Relaxed crystal structures

RbRh2Ge2 (I4/mmm), relaxed in r2SCAN:
{"group": "I4/mmm", "cell": {"a": 4.161, "c": 13.209}, "sites": [["Rb", "2a", 0, 0, 0], ["Rh", "4d", 0, 0.5, 0.25], ["Ge", "4e", 0, 0, 0.3424]]}
